Relaxed structures: In0.125Al0.5625Ga0.3125As0.9375P0.0625/Al0.1875Ga0.8125As on GaAs(001)

Each layer is strained to the substrate's lattice, and an alloy is one quasirandom cell.

Bulk In0.125Al0.5625Ga0.3125As0.9375P0.0625, strained in its (001) plane (9 Al, 15 As, 5 Ga, 2 In and 1 P atoms), relaxed in r2SCAN+rVV10:
32
Lattice="7.9917 0 0 0 7.9917 0 0 0 11.4964" pbc="T T T"
Al 7.977 0.01 0.697
In 4.016 4.024 0.659
Al 7.973 3.988 0.696
Al 4.013 7.958 0.653
As 2.012 0.093 2.053
As 1.911 3.901 2.144
As 5.984 7.983 2.145
As 6.079 3.998 2.233
Al 1.993 1.977 3.609
Al 6.002 1.978 3.614
In 1.984 6.014 3.609
Ga 6.006 6.006 3.621
As 3.996 1.996 5.034
As 0.004 1.984 5.054
As 4.082 5.994 5.111
As 7.901 6.006 5.134
Ga 4.012 0.014 6.493
Al 7.977 0.01 6.5
Ga 4.012 3.982 6.493
Ga 7.978 3.989 6.502
As 6.003 0.005 7.917
As 2.005 4.003 7.916
As 5.988 3.997 7.94
As 1.992 7.988 7.892
Al 1.982 1.985 9.318
Al 6.006 1.987 9.315
Ga 2.023 6.011 9.348
Al 5.963 6.013 9.351
As 4.005 1.901 10.672
P 3.996 6.087 10.689
As 7.976 2 10.756
As 7.987 5.995 10.774

A superlattice of the two layers (18 Al, 47 As, 26 Ga, 4 In and 1 P atoms), relaxed in r2SCAN:
96
Lattice="7.9917 0 0 0 7.9917 0 0 0 34.2117" pbc="T T T"
Al 4.021 0.019 0.711
Al 7.969 0.019 0.714
In 4.022 3.981 0.712
Al 7.964 3.981 0.71
As 2 0.112 2.075
As 5.996 0.007 2.182
As 1.897 3.892 2.164
As 6.09 3.993 2.267
Al 1.98 1.982 3.639
In 1.983 6.018 3.611
Ga 6.008 6.01 3.641
Al 6.013 1.984 3.651
As 3.994 1.999 5.046
As 0.004 1.985 5.089
As 4.078 5.996 5.119
As 7.907 6.008 5.147
Ga 4.01 0.015 6.5
Al 7.977 0.006 6.517
Ga 4.01 3.984 6.5
Ga 7.98 3.995 6.519
As 5.999 0.003 7.923
As 2.007 4.005 7.924
As 5.985 3.999 7.945
As 1.993 7.988 7.9
Al 1.982 1.986 9.319
Al 6.004 1.988 9.313
Ga 2.026 6.012 9.348
Al 5.961 6.012 9.351
As 4.004 1.903 10.668
As 7.975 2 10.748
P 3.996 6.085 10.684
As 7.986 5.993 10.765
Al 4.013 7.956 12.134
Al 7.977 0.008 12.176
In 4.016 4.025 12.151
Al 7.974 3.987 12.179
As 2.011 0.088 13.526
As 1.907 3.903 13.628
As 5.985 7.978 13.616
As 6.084 3.999 13.713
Al 1.994 1.97 15.074
Al 6.002 1.971 15.074
In 1.979 6.018 15.091
Ga 6.011 6.009 15.098
As 0.001 1.966 16.504
As 3.999 1.988 16.487
As 4.087 5.993 16.582
As 7.897 6.011 16.623
Ga 4.016 3.969 17.942
Ga 7.975 3.963 17.944
Ga 4.019 0.017 17.955
Al 7.975 0.023 17.984
As 2.002 3.988 19.337
As 2.007 0.001 19.351
As 5.99 0.023 19.394
As 5.993 3.967 19.377
Ga 2.004 1.998 20.765
Ga 5.99 1.999 20.813
Ga 2.003 5.989 20.756
Ga 5.991 5.988 20.765
As 0.013 1.997 22.194
As 3.986 2 22.199
As 0.004 5.992 22.175
As 3.995 5.99 22.178
Al 0.005 3.999 23.589
Ga 3.993 3.999 23.597
Al 0.004 7.986 23.589
Ga 3.993 7.987 23.598
As 1.999 3.999 25.001
As 5.994 3.997 24.995
As 1.997 7.989 25.007
As 5.996 7.99 25.002
Ga 2.004 2.003 26.412
Ga 5.988 2.003 26.412
Ga 2.004 5.989 26.413
Ga 5.988 5.989 26.413
As 0.001 2.007 27.815
As 3.995 2.001 27.834
As 0.002 5.986 27.812
As 3.994 5.992 27.83
Ga 0.003 3.999 29.238
Ga 3.993 4 29.249
Al 0.004 7.989 29.197
Ga 3.992 7.989 29.242
As 5.998 4.007 30.65
As 1.974 7.99 30.629
As 6.017 7.983 30.61
As 1.994 3.999 30.667
Ga 6.009 1.984 32.016
Ga 1.977 1.982 32.06
Ga 1.978 6.011 32.068
Ga 6.012 6.013 32.058
As 4.016 1.904 33.396
As 3.999 6.09 33.435
As 7.962 1.998 33.484
As 7.986 5.997 33.523
